Relaxed structures: Ima2 Sr2In2O5(100) on P63/mmc CuScO2(11-22)

2 cells of Sr2In2O5(100) on 1 of CuScO2(11-22), with [001] along [1-100]; the film is strained by −2.4% and −4.4% in the plane and +3.6% along its normal. The learned potential PET-MAD placed the film on the substrate, for up to three pairs of terminations. DFT then relaxed up to 6 Å on each side of the interface, with the rest of the substrate held and the rest of the film rigid, and the same atoms of each slab alone.

The interface (24 Cu, 24 In, 108 O, 24 Sc and 24 Sr atoms), relaxed in r2SCAN+rVV10:
204
Lattice="5.5636 0 0 0 11.8228 0 0 0 57.6" pbc="T T F"
O 4.543 3.931 6.895
Sc 2.82 4.625 7.265
O 1.181 5.812 7.489
Cu 1.123 7.498 8.109
O 1.849 3.303 8.419
Sc 5.557 4.463 8.456
O 1.054 9.278 8.47
Sc 2.765 10.222 8.836
Cu 1.174 1.664 8.994
O 3.693 5.338 8.987
O 4.47 11.265 9.002
Cu 4.479 1.16 9.535
Cu 3.62 7.079 9.494
O 4.62 2.931 9.947
O 3.703 8.849 9.942
Sc 5.55 9.865 10.113
Sc 2.771 3.968 10.242
O 0.931 4.913 10.517
O 1.854 10.834 10.519
Cu 0.945 6.681 10.965
Cu 1.916 0.735 11.079
O 1.852 2.501 11.499
O 0.919 8.442 11.478
Sc 5.552 3.533 11.723
Sc 2.78 9.374 11.8
O 4.625 10.382 12.031
O 3.703 4.476 12.054
Cu 4.606 0.314 12.532
Cu 3.703 6.229 12.528
O 4.636 2.073 13.016
O 3.709 7.984 13.016
Sc 2.782 3.054 13.293
Sc 0 8.966 13.293
O 0.927 4.036 13.57
O 1.855 9.947 13.57
Cu 0.927 5.792 14.066
Cu 1.855 11.703 14.066
O 1.855 1.637 14.562
O 0.927 7.548 14.562
Sc 0 2.618 14.839
Sc 2.782 8.53 14.839
O 3.709 3.6 15.116
O 4.636 9.511 15.116
Cu 3.709 5.356 15.611
Cu 4.636 11.267 15.611
O 4.636 1.2 16.107
O 3.709 7.112 16.107
Sc 2.782 2.182 16.384
Sc 0 8.093 16.384
O 0.927 3.163 16.662
O 1.855 9.075 16.662
Cu 0.927 4.919 17.157
Cu 1.855 10.831 17.157
O 1.855 0.764 17.653
O 0.927 6.675 17.653
Sc 0 1.745 17.93
Sc 2.782 7.657 17.93
O 3.709 2.727 18.207
O 4.636 8.638 18.207
Cu 3.709 4.483 18.703
Cu 4.636 10.394 18.703
O 4.636 0.328 19.198
O 3.709 6.239 19.198
Sc 2.782 1.309 19.476
Sc 0 7.221 19.476
O 0.927 2.291 19.753
O 1.855 8.202 19.753
Cu 0.898 4.04 20.236
Cu 1.883 9.949 20.263
O 0.871 5.791 20.715
O 1.922 11.698 20.751
Sc 0.062 0.851 21.046
Sc 2.728 6.779 21.013
O 3.771 1.845 21.27
O 4.578 7.784 21.252
Cu 3.662 3.581 21.797
Cu 4.69 9.533 21.777
O 3.553 5.329 22.258
O 4.756 11.274 22.304
Sc 5.429 6.292 22.535
Sc 2.925 0.441 22.564
O 1.071 1.462 22.8
O 1.705 7.362 22.762
Cu 1.811 9.139 23.177
Cu 0.867 3.22 23.292
O 2.012 10.829 23.839
O 0.697 4.946 23.863
Sc 2.54 5.782 24.093
O 4.327 7.068 24.102
Sc 0.27 0.175 24.281
O 3.974 1.204 24.261
Cu 4.692 8.873 24.323
Cu 3.775 3.002 24.601
O 4.799 10.431 25.294
O 3.602 4.635 25.452
O 1.441 6.868 25.604
In 2.528 8.608 25.627
O 1.329 0.912 25.8
Sc 5.111 6.062 25.832
In 3.141 11.705 25.759
O 4.004 7.518 26.742
O 2.173 9.988 27.138
O 4.114 0.466 27.568
Sr 4.225 3.19 27.697
O 5.517 5.287 27.682
Sr 4.756 9.556 27.811
Sr 2.092 6.457 27.942
Sr 1.455 0.521 28.127
O 0.553 7.907 29.282
O 0.099 2.213 29.454
O 3.182 4.865 29.472
In 4.754 6.327 29.542
O 2.842 2.006 29.593
O 3.343 7.922 29.647
In 4.366 0.569 29.759
In 1.853 9.402 29.796
O 0.297 10.862 29.784
In 1.587 3.594 29.95
O 3.058 10.938 30.3
O 0.377 5.051 30.626
Sr 4.545 9.257 31.527
Sr 1.606 0.672 31.605
Sr 4.38 3.398 31.564
Sr 1.864 6.663 31.59
O 4.647 0.987 32.044
O 1.867 3.11 32.044
O 4.647 6.898 32.044
O 1.867 9.021 32.044
In 4.26 0.242 33.89
In 1.477 3.856 33.889
O 4.94 4.159 33.889
O 2.159 5.849 33.889
In 4.26 6.153 33.89
In 1.477 9.768 33.889
O 4.94 10.071 33.889
O 2.159 11.76 33.889
O 4.651 0.988 35.735
O 1.864 3.108 35.733
O 4.651 6.899 35.735
O 1.864 9.019 35.733
Sr 1.65 0.695 36.227
Sr 4.433 3.402 36.226
Sr 1.65 6.606 36.227
Sr 4.433 9.314 36.226
O 0.275 4.978 37.731
O 3.059 5.028 37.728
O 0.275 10.889 37.731
O 3.059 10.94 37.728
In 4.472 0.57 37.996
In 1.69 3.526 37.997
In 4.472 6.482 37.996
In 1.69 9.438 37.997
O 3.06 2.025 38.265
O 0.28 2.07 38.26
O 3.06 7.936 38.265
O 0.28 7.982 38.26
Sr 1.65 0.449 39.766
Sr 4.433 3.648 39.767
Sr 1.65 6.361 39.766
Sr 4.433 9.559 39.767
O 4.648 0.154 40.259
O 1.866 3.942 40.259
O 4.648 6.065 40.259
O 1.866 9.854 40.259
In 4.259 0.901 42.104
O 2.158 1.204 42.104
O 4.941 2.893 42.104
In 1.478 3.198 42.105
In 4.259 6.812 42.104
O 2.158 7.115 42.104
O 4.941 8.805 42.104
In 1.478 9.109 42.105
O 4.646 0.152 43.948
O 1.869 3.943 43.95
O 4.646 6.064 43.948
O 1.869 9.855 43.95
Sr 1.651 0.447 44.441
Sr 4.432 3.65 44.442
Sr 1.651 6.358 44.441
Sr 4.432 9.562 44.442
O 2.944 1.844 45.952
O 0.155 2.261 45.97
O 2.944 7.755 45.952
O 0.155 8.172 45.97
In 1.756 3.512 46.165
In 1.756 9.423 46.165
In 4.536 0.556 46.356
In 4.536 6.468 46.356
O 3.37 4.733 46.46
O 0.6 5.182 46.516
O 3.37 10.644 46.46
O 0.6 11.094 46.516
Sr 4.631 3.326 47.997
Sr 4.631 9.237 47.997
Sr 1.882 0.647 48.262
Sr 1.882 6.558 48.262
O 4.409 0.979 48.413
O 4.409 6.89 48.413
O 1.69 3.109 48.608
O 1.69 9.02 48.608
In 1.807 3.917 50.422
In 1.807 9.828 50.422
O 1.781 5.807 50.699
O 1.781 11.719 50.699

The strained slab of Ima2 Sr2In2O5(100) alone (24 In, 60 O and 24 Sr atoms), relaxed in r2SCAN+rVV10:
108
Lattice="5.5636 0 0 0 11.8228 0 0 0 40.32" pbc="T T F"
O 5.111 1.697 7.101
In 0.529 0.335 8.203
In 4.86 3.363 8.166
O 0.333 4.917 8.712
O 5.084 10.618 8.904
O 1.438 1.043 9.894
O 3.96 3.055 9.999
Sr 4.35 6.209 10.239
O 2.199 7.264 10.253
Sr 1.092 9.363 10.305
Sr 3.941 0.548 10.49
Sr 1.533 3.543 10.501
O 2.565 10.702 11.743
O 5.353 7.91 11.905
O 0.121 4.998 12.035
O 2.872 4.983 12.088
In 1.516 6.608 12.126
O 5.321 10.949 12.131
In 1.322 0.498 12.23
In 4.23 3.472 12.257
In 3.98 9.349 12.437
O 2.838 1.9 12.469
O 0.064 2.049 12.581
O 2.646 8.001 13.166
Sr 1.405 3.679 14.022
Sr 4.181 6.276 14.015
Sr 4.127 0.479 14.072
Sr 1.193 9.581 14.146
O 1.508 0.12 14.547
O 4.29 3.908 14.546
O 1.508 6.031 14.547
O 4.29 9.82 14.546
In 1.12 0.865 16.393
O 4.583 1.169 16.392
O 1.8 2.858 16.392
In 3.901 3.162 16.392
In 1.12 6.776 16.393
O 4.583 7.08 16.392
O 1.8 8.77 16.392
In 3.901 9.073 16.392
O 1.511 0.119 18.238
O 4.288 3.91 18.236
O 1.511 6.03 18.238
O 4.288 9.822 18.236
Sr 4.074 0.412 18.73
Sr 1.293 3.615 18.729
Sr 4.074 6.323 18.73
Sr 1.293 9.527 18.729
O 2.699 2.04 20.234
O 5.484 1.99 20.231
O 5.484 7.901 20.231
O 2.699 7.951 20.234
In 1.332 0.536 20.499
In 4.114 3.491 20.499
In 1.332 6.447 20.499
In 4.114 9.403 20.499
O 2.703 4.948 20.763
O 5.484 4.993 20.768
O 2.703 10.859 20.763
O 5.484 10.904 20.768
Sr 4.074 0.657 22.269
Sr 1.294 3.37 22.27
Sr 4.074 6.569 22.269
Sr 1.294 9.281 22.27
O 1.509 0.953 22.761
O 4.29 3.075 22.762
O 1.509 6.864 22.761
O 4.29 8.987 22.762
In 1.119 0.206 24.606
In 3.902 3.82 24.608
O 1.802 4.125 24.607
O 4.582 5.814 24.607
In 1.119 6.117 24.606
In 3.902 9.732 24.608
O 1.802 10.036 24.607
O 4.582 11.726 24.607
O 1.506 0.954 26.451
O 4.293 3.075 26.453
O 1.506 6.866 26.451
O 4.293 8.986 26.453
Sr 4.075 0.66 26.944
Sr 1.292 3.368 26.945
Sr 4.075 6.571 26.944
Sr 1.292 9.279 26.945
O 2.579 4.757 28.473
O 5.368 5.174 28.455
O 2.579 10.669 28.473
O 5.368 11.085 28.455
In 4.18 3.506 28.668
In 4.18 9.418 28.668
In 1.396 0.55 28.859
In 1.396 6.462 28.859
O 3.024 1.835 29.019
O 0.23 2.285 28.963
O 3.024 7.747 29.019
O 0.23 8.197 28.963
Sr 1.491 3.692 30.499
Sr 1.491 9.603 30.499
Sr 4.306 0.459 30.765
Sr 4.306 6.371 30.765
O 1.27 0.128 30.916
O 1.27 6.039 30.916
O 4.114 3.909 31.11
O 4.114 9.821 31.11
In 4.231 3.101 32.925
In 4.231 9.012 32.925
O 4.205 1.21 33.202
O 4.205 7.122 33.202

The interface (24 Cu, 24 In, 108 O, 24 Sc and 24 Sr atoms), relaxed in r2SCAN+rVV10:
204
Lattice="5.5636 0 0 0 11.8228 0 0 0 56" pbc="T T F"
O 4.513 3.872 6.682
O 3.88 9.638 6.7
Sc 2.819 4.639 7.033
Sc 0 10.66 7.081
O 1.131 5.778 7.208
Cu 4.267 7.887 7.205
O 1.731 11.648 7.205
Cu 1.057 7.474 7.739
Cu 1.812 1.518 7.828
O 1.848 3.305 8.187
Sc 5.545 4.376 8.246
O 0.945 9.256 8.177
Sc 2.788 10.311 8.325
O 4.651 11.262 8.744
O 3.688 5.344 8.758
Cu 4.658 1.198 9.264
Cu 3.642 7.057 9.351
O 4.635 2.954 9.708
O 3.716 8.846 9.73
Sc 2.768 3.892 10.015
Sc 0.011 9.823 10.043
O 1.857 10.805 10.246
O 0.945 4.902 10.265
Cu 1.85 0.743 10.732
Cu 0.963 6.645 10.767
O 1.852 2.489 11.268
O 0.93 8.411 11.258
Sc 0 3.508 11.484
Sc 2.779 9.418 11.516
O 3.709 4.473 11.799
O 4.636 10.384 11.799
Cu 4.636 0.317 12.295
Cu 3.709 6.228 12.295
O 4.636 2.073 12.791
O 3.709 7.984 12.791
Sc 2.782 3.054 13.068
Sc 0 8.966 13.068
O 0.927 4.036 13.345
O 1.855 9.947 13.345
Cu 0.927 5.792 13.841
Cu 1.855 11.703 13.841
O 1.855 1.637 14.336
O 0.927 7.548 14.336
Sc 0 2.618 14.613
Sc 2.782 8.53 14.613
O 3.709 3.6 14.891
O 4.636 9.511 14.891
Cu 3.709 5.356 15.386
Cu 4.636 11.267 15.386
O 4.636 1.2 15.882
O 3.709 7.112 15.882
Sc 2.782 2.182 16.159
Sc 0 8.093 16.159
O 0.927 3.163 16.436
O 1.855 9.075 16.436
Cu 0.927 4.919 16.932
Cu 1.855 10.831 16.932
O 1.855 0.764 17.428
O 0.927 6.675 17.428
Sc 0 1.745 17.705
Sc 2.782 7.657 17.705
O 3.709 2.727 17.982
O 4.636 8.638 17.982
Cu 3.709 4.483 18.478
Cu 4.636 10.394 18.478
O 4.754 0.32 18.979
O 3.58 6.231 18.974
Sc 2.902 1.279 19.246
Sc 5.437 7.16 19.237
O 1.065 2.306 19.501
O 1.713 8.209 19.454
Cu 1.843 10.004 19.666
Cu 0.882 4.048 20.018
O 0.69 5.791 20.524
O 2.039 11.65 20.46
Sc 0.274 0.918 20.84
Sc 2.512 6.804 20.821
O 3.959 1.906 21.008
O 4.39 7.816 21.01
Cu 3.631 3.651 21.387
Cu 4.665 9.566 21.441
O 3.366 5.351 21.916
Cu 2.155 10.075 21.947
O 4.952 11.29 21.938
Sc 5.1 6.319 22.372
Sc 3.338 0.622 22.523
O 1.415 1.448 22.616
O 1.419 7.32 22.596
Cu 1.251 3.276 22.991
Cu 0.842 8.793 23.465
O 0.321 4.852 23.561
O 2.574 10.872 23.664
O 3.984 7.108 23.984
O 4.438 1.222 24.079
Sc 2.127 6.034 24.141
Sc 0.727 0.173 24.185
In 4.521 3.322 24.315
In 3.752 9.188 24.301
O 2.697 4.16 24.505
O 0.088 10.073 24.548
O 1.304 0.739 25.948
O 1.498 6.638 25.905
O 4.711 3.063 26.317
O 3.64 8.938 26.3
Sr 4.447 6.456 26.501
Sr 3.957 0.592 26.581
Sr 1.576 3.478 26.605
Sr 1.237 9.347 26.688
O 3.038 5.095 28.066
O 5.379 10.928 28.076
O 0.234 4.894 28.239
O 2.618 10.867 28.231
O 5.526 7.87 28.348
In 1.267 0.563 28.369
O 2.727 2.071 28.364
In 4.286 3.476 28.421
In 1.522 6.468 28.378
In 4.058 9.377 28.418
O 5.508 1.945 29.006
O 2.712 7.981 29.015
Sr 4.03 0.389 30.193
Sr 1.398 3.614 30.195
Sr 4.218 6.319 30.157
Sr 1.272 9.556 30.224
O 1.528 0.116 30.67
O 4.311 3.905 30.669
O 1.528 6.028 30.67
O 4.311 9.816 30.669
In 1.141 0.861 32.516
O 4.604 1.165 32.515
O 1.821 2.855 32.515
In 3.921 3.158 32.514
In 1.141 6.772 32.516
O 4.604 7.077 32.515
O 1.821 8.766 32.515
In 3.921 9.069 32.514
O 1.531 0.115 34.361
O 4.308 3.906 34.359
O 1.531 6.027 34.361
O 4.308 9.818 34.359
Sr 4.094 0.408 34.853
Sr 1.313 3.612 34.852
Sr 4.094 6.32 34.853
Sr 1.313 9.523 34.852
O 2.719 2.036 36.357
O 5.504 1.986 36.354
O 2.719 7.948 36.357
O 5.504 7.897 36.354
In 1.353 0.532 36.622
In 4.135 3.488 36.622
In 1.353 6.444 36.622
In 4.135 9.399 36.622
O 2.724 4.944 36.886
O 5.504 4.989 36.891
O 2.724 10.855 36.886
O 5.504 10.901 36.891
Sr 4.094 0.654 38.392
Sr 1.314 3.366 38.393
Sr 4.094 6.565 38.392
Sr 1.314 9.278 38.393
O 1.529 0.949 38.884
O 4.31 3.072 38.885
O 1.529 6.86 38.884
O 4.31 8.983 38.885
In 1.139 0.202 40.729
In 3.923 3.817 40.73
O 1.822 4.121 40.73
O 4.603 5.811 40.73
In 1.139 6.114 40.729
In 3.923 9.728 40.73
O 1.822 10.032 40.73
O 4.603 11.722 40.73
O 1.526 0.951 42.574
O 4.313 3.071 42.575
O 1.526 6.862 42.574
O 4.313 8.982 42.575
Sr 4.095 0.656 43.067
Sr 1.312 3.364 43.068
Sr 4.095 6.567 43.067
Sr 1.312 9.275 43.068
O 2.599 4.754 44.596
O 5.388 5.17 44.578
O 2.599 10.665 44.596
O 5.388 11.082 44.578
In 4.201 3.503 44.791
In 4.201 9.414 44.791
In 1.417 0.546 44.981
In 1.417 6.458 44.981
O 3.044 1.832 45.142
O 0.251 2.282 45.086
O 3.044 7.743 45.142
O 0.251 8.193 45.086
Sr 1.512 3.688 46.622
Sr 1.512 9.6 46.622
Sr 4.327 0.456 46.888
Sr 4.327 6.367 46.888
O 1.29 0.124 47.038
O 1.29 6.035 47.038
O 4.134 3.906 47.233
O 4.134 9.817 47.233
In 4.252 3.097 49.048
In 4.252 9.008 49.048
O 4.225 1.207 49.325
O 4.225 7.118 49.325

The interface (24 Cu, 24 In, 108 O, 24 Sc and 24 Sr atoms), relaxed in r2SCAN+rVV10:
204
Lattice="5.5636 0 0 0 11.8228 0 0 0 57.6" pbc="T T F"
O 3.501 6.307 6.903
Cu 3.729 7.98 7.47
O 3.842 9.775 7.816
Sc 2.604 5.26 8.123
Sc 5.543 10.725 8.213
O 0.756 5.833 8.44
O 1.69 11.762 8.417
Cu 0.7 7.591 8.807
Cu 1.738 1.654 8.981
O 1.816 3.46 9.264
O 0.9 9.337 9.295
Sc 2.766 10.338 9.458
Sc 0.064 4.545 9.75
O 3.706 5.349 9.879
O 4.62 11.309 9.892
Cu 3.751 7.144 10.318
Cu 4.682 1.225 10.41
O 4.667 2.988 10.842
O 3.706 8.894 10.838
Sc 2.805 3.872 11.107
Sc 5.557 9.844 11.161
O 1.845 10.821 11.4
O 0.98 4.925 11.482
Cu 1.839 0.753 11.88
Cu 0.955 6.679 11.964
O 1.855 2.506 12.395
O 0.923 8.438 12.395
Sc 2.782 9.416 12.637
Sc 0 3.479 12.705
O 3.709 4.473 12.941
O 4.636 10.384 12.941
Cu 4.636 0.317 13.437
Cu 3.709 6.228 13.437
O 4.636 2.073 13.933
O 3.709 7.984 13.933
Sc 2.782 3.054 14.21
Sc 0 8.966 14.21
O 0.927 4.036 14.487
O 1.855 9.947 14.487
Cu 0.927 5.792 14.982
Cu 1.855 11.703 14.982
O 1.855 1.637 15.478
O 0.927 7.548 15.478
Sc 0 2.618 15.755
Sc 2.782 8.53 15.755
O 3.709 3.6 16.032
O 4.636 9.511 16.032
Cu 3.709 5.356 16.528
Cu 4.636 11.267 16.528
O 4.636 1.2 17.024
O 3.709 7.112 17.024
Sc 2.782 2.182 17.301
Sc 0 8.093 17.301
O 0.927 3.163 17.578
O 1.855 9.075 17.578
Cu 0.927 4.919 18.074
Cu 1.855 10.831 18.074
O 1.855 0.764 18.57
O 0.927 6.675 18.57
Sc 0 1.745 18.847
Sc 2.782 7.657 18.847
O 3.709 2.727 19.124
O 4.636 8.638 19.124
Cu 3.709 4.483 19.619
Cu 4.636 10.394 19.619
O 4.691 0.324 20.132
O 3.668 6.23 20.082
Sc 2.826 1.267 20.402
Sc 5.523 7.223 20.369
O 1.808 8.229 20.624
O 0.982 2.285 20.671
Cu 0.933 4.041 21.116
Cu 1.869 9.963 21.202
O 0.835 5.786 21.587
O 1.952 11.717 21.703
Sc 2.679 6.805 21.881
Sc 0.109 0.849 21.996
O 4.529 7.81 22.113
O 3.796 1.89 22.199
Cu 3.618 3.66 22.541
Cu 4.687 9.571 22.6
O 3.562 5.368 23.161
O 4.765 11.299 23.188
Sc 5.408 6.416 23.445
Sc 2.962 0.381 23.581
O 1.654 7.401 23.556
O 1.107 1.441 23.824
Cu 1.558 9.218 23.879
Cu 0.975 3.22 24.131
O 0.777 4.944 24.587
O 2.103 10.786 24.723
In 4.1 3.229 25.05
Sc 2.562 6.06 25.008
O 4.332 7.213 25.008
O 3.952 1.183 25.31
Sc 0.261 11.779 25.321
O 5.23 9.963 25.703
In 3.37 9.129 25.75
O 3.109 4.482 26.316
Cu 0.166 6.985 26.26
O 2.047 7.49 26.341
O 0.68 0.426 27.242
O 3.095 9.909 27.636
Sr 3.365 0.499 27.74
Sr 0.96 3.698 27.727
O 0.133 5.927 27.802
Sr 0.634 9.585 27.966
Sr 3.341 6.498 28.209
O 5.027 2.49 29.2
O 2.242 1.996 29.413
In 0.574 0.733 29.546
O 4.812 8.196 29.572
O 1.912 4.891 29.712
O 2.011 7.942 29.694
In 0.518 6.526 29.83
In 3.308 9.592 29.763
O 4.525 11.314 29.835
In 3.477 3.59 29.966
O 1.734 10.906 30.072
O 4.622 5.23 30.45
Sr 3.196 0.694 31.561
Sr 0.586 3.51 31.566
Sr 0.473 9.412 31.556
Sr 3.239 6.795 31.662
O 0.709 1.096 32.062
O 3.492 3.219 32.062
O 0.709 7.007 32.062
O 3.492 9.13 32.062
O 3.784 0.047 33.907
In 0.322 0.351 33.908
In 3.102 3.966 33.907
O 1.002 4.269 33.907
O 3.784 5.958 33.907
In 0.322 6.263 33.908
In 3.102 9.877 33.907
O 1.002 10.18 33.907
O 0.712 1.097 35.753
O 3.489 3.217 35.751
O 0.712 7.008 35.753
O 3.489 9.129 35.751
Sr 3.275 0.804 36.245
Sr 0.494 3.512 36.244
Sr 3.275 6.715 36.245
Sr 0.494 9.423 36.244
O 1.9 5.087 37.749
O 4.685 5.138 37.746
O 1.9 10.998 37.749
O 4.685 11.049 37.746
In 0.533 0.68 38.014
In 3.316 3.636 38.014
In 0.533 6.591 38.014
In 3.316 9.547 38.014
O 4.685 2.134 38.283
O 1.905 2.179 38.278
O 4.685 8.046 38.283
O 1.905 8.091 38.278
Sr 3.275 0.559 39.784
Sr 0.495 3.757 39.785
Sr 3.275 6.47 39.784
Sr 0.495 9.669 39.785
O 0.71 0.263 40.276
O 3.491 4.052 40.277
O 0.71 6.175 40.276
O 3.491 9.963 40.277
In 0.32 1.01 42.122
O 3.783 1.313 42.122
O 1.003 3.003 42.122
In 3.103 3.307 42.123
In 0.32 6.921 42.122
O 3.783 7.224 42.122
O 1.003 8.914 42.122
In 3.103 9.218 42.123
O 0.707 0.261 43.966
O 3.494 4.053 43.968
O 0.707 6.173 43.966
O 3.494 9.964 43.968
Sr 3.276 0.556 44.459
Sr 0.493 3.76 44.46
Sr 3.276 6.468 44.459
Sr 0.493 9.671 44.46
O 4.569 1.953 45.97
O 1.78 2.37 45.988
O 4.569 7.865 45.97
O 1.78 8.281 45.988
In 3.381 3.621 46.183
In 3.381 9.532 46.183
In 0.598 0.666 46.374
In 0.598 6.577 46.374
O 4.995 4.842 46.478
O 2.225 5.292 46.534
O 4.995 10.753 46.478
O 2.225 11.203 46.534
Sr 0.692 3.435 48.015
Sr 0.692 9.347 48.015
Sr 3.507 0.756 48.28
Sr 3.507 6.668 48.28
O 0.471 1.088 48.431
O 0.471 7 48.431
O 3.315 3.218 48.626
O 3.315 9.129 48.626
In 3.432 4.026 50.44
In 3.432 9.938 50.44
O 3.406 0.005 50.717
O 3.406 5.917 50.717
